Relaxed structures from a DFT study of Ga on Zr's site in HfZrO4 (P-1)

They can include metastable forms and reference structures, such as a clean host or a free molecule. Learned potentials proposed many of the starting structures, and made any amorphous part.

A periodic cell (GaHf12O48Zr11, charge -1), relaxed in r2SCAN:
72
Lattice="-6.0065 5.1987 -5.2178 -6.0416 -5.2094 -5.2139 -3.3502 0.0228 10.493" pbc="T T T"
O -8.536 -0.903 -7.029
Ga -10.154 0.153 -6.837
Hf -7.375 -2.373 -6.303
Hf -7.427 2.76 -6.294
O -9.149 1.661 -6.006
O -10.909 -1.141 -5.382
O -6.263 -3.935 -5.061
O -6.261 1.264 -5.093
O -11.506 1.418 -4.918
O -8.114 -1.734 -4.41
O -8.12 3.46 -4.425
Hf -9.831 -2.79 -4.12
Hf -9.832 2.347 -4.117
Zr -12.035 -0.174 -3.695
Zr -6.913 -0.242 -3.68
O -8.629 0.877 -3.378
O -5.332 -1.394 -2.715
O -10.471 -1.349 -2.714
O -5.316 3.819 -2.746
O -5.819 1.343 -2.472
O -5.761 -3.936 -2.396
O -10.923 1.342 -2.405
O -12.789 -0.875 -1.764
O -7.629 -0.905 -1.777
O -2.532 -0.902 -1.808
O -7.655 4.306 -1.804
Zr -14.514 0.22 -1.455
Zr -9.326 0.228 -1.463
Zr -4.242 0.232 -1.502
Hf -6.413 2.875 -1.074
Hf -6.426 -2.441 -1.049
O -8.189 -3.474 -0.768
O -8.139 1.746 -0.762
O -3.039 1.731 -0.792
O -10.042 -1.274 -0.087
O -4.907 -1.235 -0.097
O -5.358 1.332 0.141
O -10.469 1.295 0.18
O -12.363 -1.731 0.834
O -7.264 -1.683 0.822
O -7.185 3.502 0.814
Hf -8.941 -2.806 1.12
Hf -8.902 2.408 1.122
Zr -6.034 -0.213 1.535
Zr -0.877 -0.232 1.537
Zr -11.163 -0.216 1.565
O -7.746 0.91 1.849
O -2.614 0.911 1.816
O -7.798 -4.313 1.851
O -12.864 0.874 1.853
O -4.461 -1.352 2.513
O -9.573 -1.347 2.536
O -9.572 3.856 2.53
O -10.097 -3.839 2.797
O -10.06 1.359 2.788
O -4.93 1.367 2.754
O -6.756 -0.878 3.456
Zr -3.352 0.24 3.722
Zr -8.483 0.232 3.76
Hf -5.581 -2.381 4.179
Hf -5.573 2.842 4.157
O -7.296 -3.469 4.476
O -7.282 1.742 4.456
O -4.009 -1.262 5.133
O -9.155 3.923 5.142
O -9.138 -1.267 5.162
O -4.476 1.292 5.373
O -6.329 -1.727 6.071
Hf -8.033 -2.839 6.398
Hf -8.039 2.403 6.352
Zr -5.137 -0.209 6.779
O -6.868 0.892 7.067

A periodic cell (GaHf12O48Zr11, charge +1), relaxed in r2SCAN:
72
Lattice="-6.0065 5.1987 -5.2178 -6.0416 -5.2094 -5.2139 -3.3502 0.0228 10.493" pbc="T T T"
O -8.509 -0.869 -6.986
Ga -10.256 -0.142 -6.983
Hf -7.349 -2.382 -6.298
O -10.125 1.424 -5.805
O -10.954 -1.196 -5.379
O -6.255 -3.918 -5.111
O -6.265 1.304 -5.115
O -11.39 1.432 -4.989
O -8.099 3.391 -4.536
O -8.101 -1.748 -4.4
Hf -9.821 -2.804 -4.135
Hf -9.789 2.479 -3.952
Zr -12.032 -0.278 -3.666
Zr -6.919 -0.218 -3.702
O -8.622 0.92 -3.406
O -5.313 3.812 -2.751
O -10.449 -1.351 -2.714
O -5.319 -1.369 -2.707
O -5.936 -3.902 -2.508
O -5.795 1.332 -2.48
O -10.918 1.376 -2.409
O -7.673 4.263 -1.852
O -2.508 -0.983 -1.816
O -12.764 -0.902 -1.788
O -7.639 -0.883 -1.806
Zr -9.356 0.223 -1.469
Zr -4.219 0.214 -1.488
Zr -14.443 0.292 -1.476
Hf -6.443 -2.368 -1.125
Hf -6.448 2.822 -1.08
O -8.155 -3.473 -0.776
O -8.16 1.727 -0.76
O -3.019 1.728 -0.806
O -10.027 -1.271 -0.083
O -4.878 -1.241 -0.066
O -5.358 1.32 0.132
O -10.482 1.289 0.19
O -7.22 -1.688 0.783
O -7.203 3.486 0.809
O -12.36 -1.703 0.857
Hf -8.912 -2.784 1.109
Hf -8.912 2.393 1.116
Zr -6.036 -0.191 1.534
Zr -0.9 -0.177 1.523
Zr -11.158 -0.198 1.581
O -7.673 -4.249 1.844
O -7.752 0.904 1.848
O -2.654 0.858 1.779
O -12.876 0.916 1.99
O -9.575 -1.32 2.531
O -9.492 3.896 2.541
O -4.451 -1.305 2.566
O -10.033 -3.826 2.772
O -10.062 1.41 2.798
O -4.921 1.378 2.763
O -6.769 -0.899 3.443
Zr -3.335 0.254 3.741
Zr -8.469 0.216 3.756
Hf -5.578 -2.362 4.216
Hf -5.547 2.821 4.18
Hf -10.49 2.934 4.158
O -7.245 -3.488 4.542
O -7.267 1.733 4.477
O -9.071 3.982 5.141
O -9.131 -1.253 5.171
O -3.998 -1.257 5.157
O -4.451 1.303 5.378
O -6.329 -1.711 6.084
Hf -8.047 -2.829 6.419
Hf -7.993 2.367 6.363
Zr -5.117 -0.207 6.779
O -6.826 0.894 7.091

A periodic cell (GaHf12O48Zr11, atomic moments summing to 0.8 μB), relaxed in r2SCAN:
72
Lattice="-6.0065 5.1987 -5.2178 -6.0416 -5.2094 -5.2139 -3.3502 0.0228 10.493" pbc="T T T"
O -8.549 -0.911 -7.029
Ga -10.175 0.134 -6.842
Hf -7.364 -2.381 -6.301
Hf -7.402 2.763 -6.299
O -9.139 1.637 -6.007
O -10.91 -1.14 -5.381
O -6.264 -3.931 -5.064
O -6.261 1.266 -5.098
O -11.505 1.423 -4.921
O -8.12 -1.723 -4.416
O -8.127 3.462 -4.433
Hf -9.836 -2.785 -4.12
Hf -9.845 2.36 -4.107
Zr -12.034 -0.171 -3.696
Zr -6.907 -0.235 -3.682
O -8.625 0.889 -3.386
O -5.335 -1.39 -2.711
O -10.472 -1.346 -2.713
O -5.313 3.823 -2.742
O -5.819 1.343 -2.476
O -5.763 -3.938 -2.399
O -10.923 1.342 -2.407
O -12.791 -0.883 -1.763
O -7.638 -0.912 -1.782
O -2.541 -0.917 -1.806
O -7.662 4.297 -1.809
Zr -14.516 0.215 -1.455
Zr -9.335 0.223 -1.464
Zr -4.25 0.229 -1.501
Hf -6.426 -2.443 -1.05
Hf -6.411 2.872 -1.076
O -8.186 -3.48 -0.766
O -8.135 1.739 -0.763
O -3.032 1.728 -0.795
O -10.042 -1.276 -0.085
O -4.906 -1.238 -0.097
O -5.356 1.335 0.137
O -10.468 1.296 0.177
O -12.368 -1.719 0.838
O -7.267 -1.678 0.819
O -7.189 3.508 0.813
Hf -8.945 -2.806 1.122
Hf -8.905 2.413 1.123
Zr -6.028 -0.206 1.534
Zr -0.875 -0.228 1.536
Zr -11.148 -0.21 1.563
O -7.741 0.915 1.848
O -2.608 0.92 1.813
O -7.791 -4.303 1.857
O -12.858 0.881 1.86
O -9.577 -1.347 2.542
O -4.462 -1.349 2.516
O -9.572 3.856 2.535
O -10.096 -3.843 2.796
O -10.06 1.356 2.785
O -4.928 1.367 2.752
O -6.761 -0.887 3.456
Zr -3.355 0.235 3.723
Zr -8.483 0.229 3.76
Hf -5.574 -2.385 4.18
Hf -5.566 2.835 4.155
O -7.287 -3.479 4.487
O -7.275 1.737 4.46
O -4.009 -1.263 5.136
O -9.153 3.923 5.147
O -9.136 -1.268 5.167
O -4.476 1.295 5.372
O -6.334 -1.723 6.074
Hf -8.041 -2.83 6.4
Hf -8.045 2.406 6.354
Zr -5.132 -0.205 6.778
O -6.862 0.9 7.07

A periodic cell (GaHf12O48Zr11, charge -3), relaxed in r2SCAN:
72
Lattice="-6.0065 5.1987 -5.2178 -6.0416 -5.2094 -5.2139 -3.3502 0.0228 10.493" pbc="T T T"
O -8.344 -0.872 -7.042
Ga -10.121 0.179 -6.736
Hf -7.351 -2.4 -6.304
Hf -7.366 2.817 -6.271
O -9.044 1.852 -5.976
O -6.266 -3.966 -5.178
O -11.028 -1.423 -5.121
O -6.26 1.257 -5.089
O -11.521 1.408 -4.891
O -8.107 -1.763 -4.387
O -8.096 3.498 -4.377
Hf -9.857 -2.803 -4.101
Hf -9.799 2.361 -4.142
Zr -6.907 -0.256 -3.665
Zr -12.018 -0.212 -3.68
O -8.625 0.859 -3.381
O -5.468 3.704 -2.786
O -6.057 -3.712 -2.66
O -5.258 -1.346 -2.703
O -10.416 -1.354 -2.624
O -10.912 1.328 -2.393
O -5.821 1.288 -2.449
O -7.602 -0.901 -1.759
O -2.469 -0.822 -1.783
O -12.767 -0.867 -1.749
O -7.643 4.347 -1.743
Zr -14.515 0.228 -1.49
Zr -9.335 0.212 -1.456
Zr -4.24 0.216 -1.486
Hf -6.41 -2.464 -1.076
Hf -6.435 2.853 -1.055
O -8.208 -3.448 -0.79
O -8.143 1.736 -0.762
O -3.066 1.779 -0.815
O -4.885 -1.272 -0.094
O -10.044 -1.269 -0.048
O -5.369 1.231 0.14
O -10.467 1.301 0.161
O -7.249 -1.693 0.82
O -7.301 3.536 0.825
O -12.362 -1.76 0.864
Hf -8.931 -2.802 1.115
Hf -8.923 2.404 1.125
Zr -6.026 -0.237 1.533
Zr -0.857 -0.207 1.548
Zr -11.191 -0.206 1.587
O -12.868 0.895 1.717
O -7.801 -4.329 1.825
O -2.687 0.823 1.787
O -7.743 0.9 1.836
O -9.438 -1.359 2.539
O -4.461 -1.368 2.52
O -9.567 3.878 2.517
O -10.108 -3.82 2.742
O -10.043 1.384 2.784
O -4.959 1.381 2.759
O -6.728 -0.846 3.48
Zr -8.487 0.222 3.745
Zr -3.347 0.236 3.712
Hf -5.575 -2.389 4.174
Hf -5.566 2.833 4.185
O -7.321 -3.42 4.406
O -7.292 1.753 4.438
O -4.022 -1.261 5.127
O -9.094 3.937 5.134
O -9.136 -1.268 5.181
O -4.481 1.291 5.358
O -6.333 -1.723 6.071
Hf -8.071 -2.838 6.363
Hf -8.059 2.388 6.362
Zr -5.148 -0.206 6.769
O -6.874 0.885 7.057

A periodic cell (GaHf12O48Zr11, charge -2, atomic moments summing to 0.8 μB), relaxed in r2SCAN:
72
Lattice="-6.0065 5.1987 -5.2178 -6.0416 -5.2094 -5.2139 -3.3502 0.0228 10.493" pbc="T T T"
O -8.435 -0.871 -7.019
Ga -9.995 0.206 -6.8
Hf -7.358 -2.405 -6.297
Hf -7.377 2.804 -6.279
O -9.078 1.764 -5.996
O -6.273 -3.956 -5.154
O -10.968 -1.351 -5.2
O -6.259 1.263 -5.085
O -11.507 1.402 -4.923
O -8.107 -1.762 -4.395
O -8.103 3.467 -4.405
Hf -9.857 -2.796 -4.113
Hf -9.817 2.359 -4.127
Zr -6.909 -0.25 -3.673
Zr -12.016 -0.21 -3.687
O -8.636 0.86 -3.393
O -5.394 3.766 -2.757
O -10.436 -1.355 -2.652
O -5.274 -1.343 -2.71
O -5.99 -3.759 -2.609
O -5.818 1.319 -2.458
O -10.921 1.328 -2.396
O -12.774 -0.877 -1.757
O -7.609 -0.896 -1.773
O -2.488 -0.854 -1.789
O -7.644 4.335 -1.768
Zr -14.513 0.22 -1.482
Zr -9.329 0.22 -1.463
Zr -4.246 0.219 -1.495
Hf -6.421 -2.457 -1.075
Hf -6.415 2.866 -1.06
O -8.207 -3.453 -0.784
O -8.148 1.743 -0.763
O -3.061 1.768 -0.814
O -10.043 -1.27 -0.063
O -4.895 -1.266 -0.097
O -5.372 1.26 0.138
O -10.475 1.295 0.174
O -7.266 -1.685 0.82
O -7.257 3.524 0.821
O -12.36 -1.738 0.862
Hf -8.935 -2.809 1.115
Hf -8.915 2.408 1.122
Zr -6.033 -0.23 1.532
Zr -11.16 -0.21 1.571
Zr -0.861 -0.21 1.553
O -7.788 -4.316 1.838
O -2.676 0.841 1.79
O -12.873 0.895 1.827
O -7.752 0.904 1.846
O -9.523 -1.353 2.539
O -4.47 -1.366 2.515
O -9.563 3.87 2.519
O -10.102 -3.83 2.76
O -10.059 1.371 2.793
O -4.961 1.37 2.759
O -6.751 -0.868 3.472
Zr -3.353 0.236 3.711
Zr -8.486 0.234 3.755
Hf -5.582 -2.387 4.181
Hf -5.568 2.832 4.175
O -7.303 -3.457 4.456
O -7.291 1.753 4.452
O -4.022 -1.265 5.126
O -9.115 3.933 5.143
O -9.142 -1.268 5.172
O -4.48 1.29 5.362
O -6.331 -1.735 6.081
Hf -8.072 -2.83 6.38
Hf -8.055 2.401 6.368
Zr -5.147 -0.209 6.772
O -6.869 0.891 7.058

A periodic cell (GaHf12O48Zr11, charge +1), relaxed in r2SCAN:
72
Lattice="-6.0065 5.1987 -5.2178 -6.0416 -5.2094 -5.2139 -3.3502 0.0228 10.493" pbc="T T T"
O -8.673 -0.767 -7.159
Ga -10.26 0.171 -6.551
Hf -7.474 -2.33 -6.357
Hf -7.446 2.76 -6.301
O -9.15 1.684 -6.035
O -10.937 -1.185 -5.34
O -6.297 -3.888 -5.129
O -6.286 1.259 -5.115
O -11.458 1.343 -4.988
O -8.171 -1.659 -4.494
O -8.142 3.487 -4.433
Hf -9.849 -2.784 -4.112
Hf -4.828 -2.699 -4.116
Hf -9.847 2.385 -4.116
Zr -6.973 -0.192 -3.681
Zr -12.071 -0.182 -3.647
O -8.655 0.911 -3.378
O -5.357 3.798 -2.757
O -5.4 -1.356 -2.697
O -10.506 -1.335 -2.701
O -5.513 -3.934 -2.46
O -5.85 1.333 -2.467
O -10.939 1.38 -2.416
O -12.85 -0.925 -1.759
O -7.692 -0.946 -1.808
O -2.549 -0.888 -1.808
O -7.651 4.32 -1.824
Zr -14.616 0.139 -1.465
Zr -9.345 0.231 -1.472
Zr -4.267 0.238 -1.493
Hf -6.441 2.867 -1.085
Hf -6.441 -2.42 -1.03
O -8.146 1.741 -0.753
O -3.086 1.772 -0.818
O -8.134 -3.523 -0.705
O -10.052 -1.272 -0.079
O -4.926 -1.251 -0.091
O -10.458 1.298 0.163
O -5.368 1.323 0.156
O -7.271 -1.67 0.792
O -13.052 0.798 0.765
O -7.231 3.547 0.806
O -12.342 -1.798 0.857
Hf -8.948 -2.815 1.136
Hf -8.9 2.407 1.124
Zr -11.146 -0.243 1.484
Zr -6.044 -0.211 1.541
Zr -0.865 -0.241 1.522
O -2.551 0.993 1.846
O -7.749 0.915 1.872
O -7.741 -4.191 2.01
O -9.64 -1.34 2.527
O -4.452 -1.321 2.522
O -9.586 3.873 2.533
O -10.11 1.361 2.749
O -10.14 -3.839 2.776
O -4.924 1.359 2.756
O -6.822 -0.992 3.448
Zr -8.504 0.245 3.745
Zr -3.327 0.264 3.716
Hf -5.478 -2.329 4.178
Hf -5.597 2.816 4.159
O -7.285 1.698 4.464
O -7.116 -3.702 4.664
O -9.163 -1.282 5.149
O -4.017 -1.254 5.138
O -9.18 3.897 5.146
O -4.457 1.29 5.368
O -6.366 -1.764 6.08
Hf -8.063 2.395 6.364
Zr -5.182 -0.192 6.78
O -6.911 0.865 7.067

A periodic cell (GaHf24O96Zr23, charge -1), relaxed in r2SCAN:
144
Lattice="4.2063 -10.4216 -5.2528 -4.2767 -10.3946 5.2606 -6.9153 -0.0147 -10.4522" pbc="T T T"
Zr -3.567 -10.655 -14.147
O -2.425 -9.151 -12.888
O -4.339 -11.312 -12.265
O -4.301 -6.119 -12.267
Ga -0.808 -10.271 -12.111
Hf -3.112 -12.763 -11.561
Hf -3.098 -7.665 -11.538
O -4.857 -13.878 -11.266
O -4.865 -8.685 -11.26
O -6.735 -16.899 -10.558
O -6.72 -11.697 -10.566
O -1.567 -11.57 -10.646
O -6.716 -6.497 -10.565
O -6.681 -1.289 -10.571
O -2.174 -9.013 -10.197
O -3.881 -12.149 -9.661
O -3.928 -6.918 -9.661
O -3.921 -17.371 -9.644
Hf -5.605 -13.228 -9.378
Hf -0.507 -8.081 -9.392
Hf -5.611 -8.026 -9.365
Hf -5.589 -2.829 -9.365
Hf -5.622 -18.473 -9.319
Zr -2.698 -10.602 -8.97
Zr -7.854 -15.854 -8.912
Zr -2.728 -15.843 -8.943
Zr -7.846 -10.639 -8.924
Zr -7.827 -5.432 -8.921
Zr -2.698 -5.449 -8.949
O -4.458 -14.748 -8.66
O 0.702 -9.55 -8.652
O -4.465 -9.544 -8.651
O -4.417 -4.328 -8.65
O -6.26 -11.776 -7.954
O -1.129 -11.773 -7.98
O -1.122 -6.584 -7.967
O -6.214 -1.392 -7.967
O -6.28 -17.008 -7.943
O -6.249 -6.57 -7.947
O -6.76 -14.271 -7.714
O -1.641 -14.266 -7.73
O -6.763 -9.059 -7.707
O -1.597 -9.078 -7.683
O -6.732 -3.861 -7.709
O -3.468 -16.512 -7.031
O -8.568 -11.29 -7.007
O -3.434 -11.29 -7.024
O 1.701 -11.311 -7.042
O -8.554 -6.09 -7.002
O -3.421 -6.091 -7.021
Zr -5.189 -15.401 -6.733
Zr -5.16 -10.191 -6.741
Zr -0.022 -10.198 -6.743
Zr -5.147 -4.979 -6.739
Hf -2.366 -18.061 -6.311
Hf -7.395 -12.805 -6.303
Hf -2.272 -12.798 -6.326
Hf -7.383 -7.598 -6.293
Hf -2.247 -7.599 -6.312
O -4.086 -19.162 -6.022
O -9.114 -13.881 -6.018
O -3.985 -13.886 -6.028
O -9.098 -8.676 -5.998
O -3.966 -8.673 -6.021
O 1.177 -8.688 -6.029
O -3.946 -3.472 -6.027
O -0.742 -16.92 -5.355
O -5.846 -16.875 -5.324
O -5.823 -11.694 -5.335
O -0.699 -11.702 -5.349
O -5.814 -6.472 -5.33
O -0.679 -6.493 -5.345
O -1.175 -14.35 -5.114
O -6.31 -14.331 -5.096
O -6.286 -9.127 -5.096
O -1.148 -9.137 -5.095
O -6.264 -3.892 -5.097
O -1.137 -3.937 -5.118
O -3.063 -17.374 -4.436
O -8.145 -12.158 -4.415
O -3.02 -12.156 -4.417
O 2.122 -12.152 -4.433
O -3.005 -6.943 -4.412
O 2.129 -6.942 -4.443
O -2.972 -1.743 -4.422
Hf -4.741 -13.231 -4.128
Hf 0.401 -13.232 -4.148
Hf -4.725 -8.02 -4.122
Hf 0.42 -8.029 -4.138
Hf -4.702 -2.788 -4.143
Zr -1.85 -15.861 -3.719
Zr -6.957 -10.639 -3.689
Zr -1.825 -10.64 -3.705
Zr -1.811 -5.422 -3.705
O -3.573 -14.748 -3.426
O 1.565 -14.742 -3.437
O -8.665 -9.554 -3.407
O -3.551 -9.532 -3.417
O 1.604 -9.522 -3.423
O -3.545 -4.313 -3.422
O -0.259 -16.973 -2.732
O -5.363 -11.767 -2.713
O -0.241 -11.768 -2.735
O -5.368 -6.564 -2.716
O -0.228 -6.566 -2.732
O -0.755 -19.464 -2.477
O -5.872 -14.252 -2.474
O -0.743 -14.262 -2.496
O -5.857 -9.059 -2.472
O -0.723 -9.057 -2.49
O -0.702 -3.855 -2.496
O -2.568 -16.504 -1.795
O -7.679 -11.296 -1.787
O -2.544 -11.286 -1.785
O -2.538 -6.081 -1.79
Zr -4.297 -15.394 -1.502
Zr 0.852 -15.378 -1.51
Zr -4.278 -10.185 -1.498
Zr 0.863 -10.182 -1.519
Zr -4.275 -4.989 -1.502
Zr 0.898 -4.999 -1.525
Hf -1.384 -17.996 -1.066
Hf -6.521 -12.774 -1.069
Hf -1.371 -12.801 -1.081
Hf -1.364 -7.59 -1.08
Hf -1.337 -2.393 -1.075
O -3.092 -13.877 -0.794
O -3.08 -8.67 -0.789
O -3.06 -3.472 -0.79
O -4.932 -11.685 -0.093
O -0.273 -14.324 0.123
O -5.407 -9.132 0.145
O -0.275 -9.124 0.122
O -0.241 -3.925 0.119
O -0.291 -19.528 0.159
O -2.127 -12.145 0.818
O -2.12 -6.934 0.817
Hf -3.848 -13.223 1.109
Hf -3.839 -8.011 1.105
Zr -6.064 -10.626 1.555
O -2.673 -14.733 1.813
O -2.665 -9.524 1.816
O -4.475 -11.759 2.525
Zr -3.377 -10.172 3.744

A periodic cell (GaHf24O96Zr23, charge +1), relaxed in r2SCAN:
144
Lattice="4.2063 -10.4216 -5.2528 -4.2767 -10.3946 5.2606 -6.9153 -0.0147 -10.4522" pbc="T T T"
Zr -3.55 -10.678 -14.164
O -2.142 -9.16 -12.951
O -4.321 -11.306 -12.273
O -4.326 -6.12 -12.263
Ga -0.88 -10.246 -11.813
Hf -3.127 -12.793 -11.576
Hf -3.095 -7.641 -11.525
O -4.853 -13.905 -11.264
O -4.816 -8.708 -11.252
O -6.719 -11.703 -10.564
O -1.576 -11.616 -10.625
O -6.705 -6.51 -10.557
O -6.709 -1.33 -10.584
O -6.718 -16.917 -10.549
O -2.098 -9.09 -10.282
O -3.889 -12.157 -9.666
O -3.889 -6.942 -9.672
O -3.921 -17.409 -9.626
Hf -5.614 -13.224 -9.378
Hf -5.596 -8.032 -9.375
Hf -0.496 -8.047 -9.387
Hf -5.594 -2.85 -9.363
Hf -5.732 -18.309 -9.329
Zr -2.707 -10.624 -8.954
Zr -7.906 -15.809 -8.904
Zr -2.732 -15.83 -8.923
Zr -7.845 -10.632 -8.91
Zr -7.824 -5.452 -8.919
Zr -2.687 -5.436 -8.948
O -4.467 -14.754 -8.658
O -4.441 -9.538 -8.65
O 0.691 -9.533 -8.664
O -4.422 -4.35 -8.658
O -6.27 -11.76 -7.953
O -1.129 -11.781 -7.977
O -1.114 -6.569 -7.972
O -6.257 -1.437 -7.989
O -6.329 -16.968 -7.916
O -6.219 -6.565 -7.937
O -6.765 -14.259 -7.717
O -1.643 -14.276 -7.725
O -1.603 -9.067 -7.706
O -6.733 -9.041 -7.7
O -6.738 -3.901 -7.701
O 1.684 -11.329 -7.075
O -3.468 -16.5 -7.027
O -8.607 -11.332 -7.021
O -3.427 -11.294 -7.025
O -8.592 -6.214 -7.001
O -3.406 -6.077 -7.021
Zr -0.033 -10.201 -6.751
Zr -5.182 -15.379 -6.726
Zr -5.133 -10.186 -6.747
Zr -5.122 -4.962 -6.744
Hf -2.336 -18.043 -6.316
Hf -7.415 -12.819 -6.306
Hf -2.26 -12.804 -6.317
Hf -7.252 -7.554 -6.295
Hf -2.232 -7.591 -6.315
O -4.051 -19.131 -6.052
O -3.965 -3.422 -6.061
O -9.122 -13.895 -6.013
O -3.983 -13.876 -6.026
O -3.952 -8.661 -6.026
O 1.175 -8.699 -6.032
O -8.892 -8.911 -5.811
O -5.841 -16.88 -5.327
O -0.73 -16.91 -5.347
O -5.826 -11.687 -5.337
O -0.695 -11.701 -5.345
O -5.802 -6.461 -5.323
O -0.669 -6.473 -5.345
O -6.301 -14.334 -5.103
O -1.179 -14.344 -5.108
O -6.24 -9.121 -5.102
O -1.143 -9.131 -5.1
O -6.256 -3.9 -5.09
O -1.171 -3.898 -5.142
O -8.822 -9.621 -4.505
O 2.136 -6.93 -4.458
O -3.023 -1.68 -4.496
O -3.055 -17.366 -4.437
O -8.119 -12.205 -4.398
O -3.027 -12.14 -4.422
O 2.107 -12.135 -4.44
O -2.995 -6.929 -4.422
Hf -4.732 -13.234 -4.131
Hf 0.397 -13.235 -4.137
Hf -4.692 -8.015 -4.113
Hf 0.428 -8.028 -4.134
Hf -4.704 -2.8 -4.136
Zr -6.912 -10.662 -3.765
Zr -1.853 -15.851 -3.714
Zr -1.817 -10.638 -3.706
Zr -1.804 -5.411 -3.717
O -3.576 -14.739 -3.424
O 1.585 -14.74 -3.41
O -3.541 -9.514 -3.404
O 1.663 -9.482 -3.405
O -3.534 -4.297 -3.425
O -0.267 -16.975 -2.723
O -0.235 -11.761 -2.731
O -5.409 -11.746 -2.735
O -5.364 -6.564 -2.714
O -0.223 -6.56 -2.733
O -0.772 -19.479 -2.494
O -0.735 -14.259 -2.493
O -5.884 -14.226 -2.483
O -5.889 -9.061 -2.501
O -0.702 -9.059 -2.494
O -0.717 -3.84 -2.508
O -7.796 -11.16 -1.918
O -2.58 -16.493 -1.799
O -2.562 -11.298 -1.807
O -2.541 -6.094 -1.808
Zr -4.31 -15.37 -1.501
Zr 0.851 -15.378 -1.521
Zr -4.274 -10.172 -1.503
Zr 0.876 -10.182 -1.522
Zr -4.27 -4.997 -1.5
Zr 0.872 -4.995 -1.519
Hf -1.418 -18 -1.087
Hf -1.375 -12.786 -1.082
Hf -6.571 -12.719 -1.111
Hf -1.359 -7.59 -1.083
Hf -1.371 -2.413 -1.079
O -3.089 -13.876 -0.783
O -3.052 -8.706 -0.753
O -3.064 -3.489 -0.769
O -4.967 -11.668 -0.12
O -0.275 -19.507 0.109
O -0.281 -14.33 0.117
O -5.397 -9.115 0.134
O -0.249 -9.126 0.124
O -0.257 -3.946 0.121
O -2.161 -12.087 0.797
O -2.13 -6.909 0.791
Hf -3.868 -13.206 1.081
Hf -3.831 -8.001 1.114
Zr -6.09 -10.605 1.531
O -2.691 -14.702 1.818
O -2.605 -9.419 1.949
O -4.481 -11.736 2.509
Zr -3.451 -10.268 3.721
